Computed properties of Sr3In2O5Te (P4/mmm)

Sr3In2O5Te was built from Sr3Sc2O5Te (P4/mmm; itself a constructed crystal) by replacing Sc by In.

Method
Structure relaxed by HSE06 in the program VASP. Relaxed separately: r2SCAN (VASP) and the machine-learned potential SevenNet-l3i5.

Computing times, on virtual CPUs of a shared Intel Xeon server
Method | k-points | One run
HSE06 (VASP) | 3×3×1 | 7.8 min on 2 CPUs
r2SCAN (VASP) | 7×7×3 | 4.7 min on 1 CPU
SCAN (VASP) | 7×7×3 | 12 min on 1 CPU
TASK (VASP) | 7×7×3 | 27 min on 1 CPU
SevenNet-l3i5 | n/a | under 1 s on 1 CPU
One run is the wall time to compute the 11-atom cell from scratch, at fixed geometry with those k-points, plus any analysis of its bands, orbitals and charges, which differs between methods. Semilocal runs correct the energies, forces and stresses of HSE06 (VASP) for a coarse k-mesh, and a single run's time leaves them out.

A machine-learned potential finds that this structure, once disturbed, distorts and gains at least 14 meV per atom. Spin-orbit coupling is left out of the properties listed below, though the crystal holds Te. The HSE06 k-mesh is coarse, which can put its gap about 0.1 eV off.

Properties
Property | HSE06 | r2SCAN | SevenNet-l3i5
Band gap (eV) | 0.95 | 0.56 | n/a
Formation energy (eV/atom) | −2.111 | −2.298 | −2.010
Volume per atom (Å³) | 18.15 | 18.22 | 18.91
Bulk modulus (GPa) | 85 | 86 | 74
Shear modulus (GPa) | 36 | 37 | 27
Debye temperature from elasticity (K) | 317 | 321 | 274

In HSE06 the gap is indirect; the conduction edge is mainly In s and O s. Local-orbital LDA in the program PySCF disagrees on the band gap, giving 0.00 eV. AM05 in the program VASP disagrees on the band gap, giving 0.00 eV.

Stability
At 0 K, SevenNet-l3i5 finds it unstable, with imaginary vibration at the zone centre (down to 114i cm⁻¹).

Structure
The crystal is tetragonal (P4/mmm). Its primitive cell in extended XYZ format, in Å:
11
Lattice="4.1876 0 0 0 4.1876 0 0 0 11.3851" pbc="T T T"
O 2.094 2.094 0
O 0 2.094 2.323
O 0 2.094 9.062
O 2.094 0 2.323
O 2.094 0 9.062
In 2.094 2.094 2.067
In 2.094 2.094 9.318
Sr 0 0 0
Sr 0 0 3.797
Sr 0 0 7.588
Te 2.094 2.094 5.693